Relaxed structures from a DFT study of Be on Al's site at the intrinsic stacking fault on (111) in AlSb (F-43m)

They can include metastable forms, forms that only their symmetry keeps from distorting, and reference structures, such as a clean host or a free molecule. Many lattices were held, and may come from another functional. Learned potentials proposed many of the starting structures, and made any amorphous part.

A periodic cell with the fault and a point defect at one site (95 Al, 1 Be and 96 Sb atoms, charge -1), relaxed in r2SCAN:
192
Lattice="13.1117 -7.5701 0 0 15.1401 0 0 0 28.5801" pbc="T T T"
Sb 0.001 0 2.479
Sb 10.936 -3.793 2.646
Sb 4.36 -0.005 2.646
Sb 2.176 3.777 2.646
Sb 10.929 3.797 2.646
Sb 8.753 7.566 2.646
Sb 2.184 11.367 2.646
Sb 6.558 -3.786 2.652
Sb 8.742 0 2.653
Sb 6.554 3.784 2.652
Sb 0 7.572 2.653
Sb 4.371 7.57 2.653
Al 8.749 -5.051 3.532
Al 6.548 -1.258 3.532
Al 10.928 -1.271 3.532
Al 2.134 -1.232 3.507
Al 0.001 2.464 3.507
Al 4.364 2.519 3.532
Al 8.749 2.529 3.532
Al 2.185 6.299 3.532
Al 6.565 6.312 3.532
Al 10.979 6.338 3.506
Al 0.001 10.102 3.532
Al 4.364 10.099 3.532
Sb 8.744 -5.048 6.216
Sb 2.178 -1.257 6.197
Sb 6.555 -1.261 6.215
Sb 10.927 -1.263 6.215
Sb 0 2.514 6.197
Sb 4.369 2.522 6.216
Sb 8.742 2.525 6.215
Sb 2.185 6.307 6.215
Sb 6.558 6.309 6.215
Sb 10.935 6.313 6.197
Sb 0 10.096 6.216
Sb 4.37 10.095 6.215
Al 10.932 -6.311 7.104
Al 4.361 -2.517 7.097
Al 8.741 -2.524 7.106
Al 2.181 1.259 7.105
Al 6.556 1.263 7.106
Al 10.928 1.262 7.106
Al 0 5.036 7.097
Al 4.372 5.046 7.106
Al 8.751 5.053 7.097
Al 2.184 8.832 7.106
Al 6.557 8.833 7.106
Al 0 12.623 7.104
Sb 10.927 -6.308 9.786
Sb 4.368 -2.521 9.78
Sb 8.741 -2.523 9.786
Sb 2.185 1.262 9.786
Sb 6.556 1.263 9.787
Sb 10.926 1.262 9.787
Sb 0 5.044 9.78
Sb 4.371 5.047 9.787
Sb 8.744 5.049 9.78
Sb 2.185 8.832 9.787
Sb 6.556 8.833 9.786
Sb 0 12.618 9.786
Al 6.553 -3.783 10.684
Al 10.927 -3.785 10.686
Al 0 0.001 10.688
Al 4.37 0.001 10.686
Al 8.741 0.001 10.687
Al 2.185 3.785 10.686
Al 6.558 3.787 10.684
Al 10.927 3.787 10.686
Al 0 7.568 10.684
Al 4.371 7.571 10.687
Al 8.742 7.571 10.686
Al 2.185 11.357 10.686
Sb 6.555 -3.784 13.375
Sb 10.926 -3.784 13.377
Sb -0.001 0.001 13.378
Sb 4.37 0 13.377
Sb 8.741 0.001 13.378
Sb 2.184 3.786 13.377
Sb 6.556 3.786 13.375
Sb 10.925 3.786 13.377
Sb -0.001 7.57 13.375
Sb 4.37 7.571 13.377
Sb 8.74 7.57 13.377
Sb 2.185 11.356 13.377
Al 10.925 -6.308 14.282
Al 4.37 -2.523 14.284
Al 8.74 -2.523 14.282
Al 2.185 1.262 14.282
Al 6.555 1.263 14.282
Al 10.926 1.262 14.282
Al -0.001 5.048 14.284
Al 4.37 5.047 14.282
Al 8.74 5.047 14.284
Al 2.184 8.832 14.282
Al 6.555 8.833 14.282
Al -0.001 12.617 14.282
Sb 10.926 -6.307 16.97
Sb 4.371 -2.523 16.972
Sb 8.741 -2.523 16.97
Sb 2.185 1.263 16.97
Sb 6.555 1.263 16.97
Sb 10.926 1.263 16.97
Sb 0 5.049 16.972
Sb 4.37 5.047 16.97
Sb 8.74 5.047 16.972
Sb 2.185 8.833 16.97
Sb 6.556 8.833 16.97
Sb 0 12.618 16.97
Al 6.557 -3.785 17.873
Al 10.926 -3.784 17.872
Al 0 0.001 17.871
Al 4.37 0.001 17.872
Al 8.741 0.001 17.869
Al 2.185 3.786 17.872
Al 6.554 3.785 17.873
Al 10.927 3.786 17.872
Al 0 7.573 17.874
Al 4.37 7.571 17.869
Al 8.741 7.572 17.872
Al 2.185 11.356 17.872
Sb 6.56 -3.787 20.548
Sb 10.928 -3.786 20.546
Sb 0 0.001 20.544
Sb 4.368 0 20.546
Sb 8.741 0.001 20.543
Sb 2.183 3.785 20.546
Sb 6.551 3.783 20.549
Sb 10.926 3.788 20.546
Sb 0 7.576 20.549
Sb 4.37 7.571 20.543
Sb 8.743 7.57 20.546
Sb 2.185 11.358 20.546
Al 2.183 -1.26 21.45
Al 6.555 -1.261 21.441
Al 10.927 -1.261 21.441
Al 0 2.522 21.45
Al 8.741 2.525 21.441
Al 2.185 6.309 21.442
Al 6.556 6.309 21.441
Al 10.928 6.31 21.45
Al 4.371 10.095 21.441
Al 8.746 -5.049 21.453
Al 4.365 2.521 21.453
Al 0 10.101 21.453
Sb 8.757 -5.056 24.128
Sb 2.176 -1.256 24.12
Sb 6.554 -1.262 24.114
Sb 10.928 -1.262 24.114
Sb 0 2.512 24.12
Sb 4.354 2.514 24.128
Sb 8.741 2.525 24.114
Sb 2.184 6.308 24.114
Sb 6.557 6.308 24.114
Sb 10.936 6.315 24.12
Sb 0 10.113 24.128
Sb 4.37 10.096 24.114
Al 4.361 -2.517 25.008
Al 8.74 -2.527 25.006
Al 6.553 1.265 25.006
Al 10.93 1.263 25.006
Al 0 5.036 25.008
Al 4.372 5.043 25.006
Al 8.751 5.053 25.008
Al 2.181 8.834 25.006
Al 6.559 8.835 25.006
Al 10.938 -6.315 25.069
Al 2.174 1.256 25.069
Al 0 12.631 25.069
Sb 11.071 -6.391 27.733
Sb 4.361 -2.518 27.681
Sb 8.756 -2.536 27.679
Sb 2.042 1.179 27.733
Sb 6.538 1.255 27.679
Sb 10.93 1.281 27.679
Sb 0 5.036 27.681
Sb 4.356 5.034 27.679
Sb 8.751 5.052 27.681
Sb 6.574 8.825 27.679
Sb 2.182 8.851 27.679
Sb 0 12.783 27.733
Al 10.937 -3.849 28.542
Al 4.31 0.024 28.542
Al 2.176 3.721 28.542
Al 10.978 3.826 28.542
Al 8.802 7.594 28.542
Al 2.135 11.396 28.542
Al 6.552 -3.782 28.552
Be 0.001 0 28.561
Al 8.742 0 28.553
Al 6.561 3.788 28.552
Al 0.001 7.565 28.552
Al 4.371 7.57 28.553
